Relaxed point defects in Y2N (R-3m)

Each is one defect in a periodic cell, named by the atoms that it adds and removes. Nearby atoms may have rearranged, and its site needn't be the most stable one. Unless it was free, the lattice is the bulk crystal's, which may come from another functional.

One interstitial He atom (HeN16Y32, net moment 1.1 μB), relaxed in r2SCAN with the lattice free:
49
Lattice="1.7521 -9.1467 0.0133 -8.7973 -3.056 -0.0134 -7.0555 4.0736 -11.899" pbc="T T T"
Y -12.348 -7.101 -10.587
Y -14.103 -4.058 -10.592
Y -10.583 -4.051 -10.585
Y -7.066 -4.048 -10.638
Y -12.341 -1.003 -10.586
Y -8.822 -1.001 -10.585
Y -10.576 2.051 -10.592
Y -7.064 2.053 -10.587
He -7.064 -4.049 -8.416
Y -10.579 -8.127 -7.285
Y -7.064 -8.096 -7.287
Y -8.874 -5.092 -7.263
Y -5.258 -5.092 -7.255
Y -10.57 -2.025 -7.307
Y -7.066 -1.96 -7.263
Y -3.559 -2.026 -7.287
Y -5.29 1.034 -7.285
N -10.592 -4.063 -5.95
N -8.835 -7.098 -5.94
N -5.294 -7.092 -5.925
N -1.779 -7.101 -5.93
N -3.544 -4.061 -5.925
N -7.067 -4.048 -5.933
N -8.816 -0.988 -5.95
N -5.309 -0.991 -5.94
Y -8.823 -9.131 -4.639
Y -10.598 -6.093 -4.629
Y -7.071 -6.072 -4.638
Y -3.537 -6.086 -4.612
Y -8.822 -3.034 -4.65
Y -5.316 -3.032 -4.638
Y -7.062 0.033 -4.629
Y -3.543 0.014 -4.639
Y -7.037 -10.159 -1.355
Y -1.76 -1.018 -1.355
Y -3.526 -10.159 -1.334
Y -5.284 -7.109 -1.333
Y -1.773 -7.104 -1.346
Y -7.038 -4.064 -1.343
Y -3.524 -4.061 -1.333
Y -0.004 -4.059 -1.334
N -8.804 -3.045 -0.067
N -5.29 -9.144 -0.033
N -1.766 -9.138 -0.045
N -7.044 -6.095 -0.036
N -3.525 -6.092 -0.03
N -0.008 -6.094 -0.045
N -5.283 -3.043 -0.036
N -1.765 -3.038 -0.033
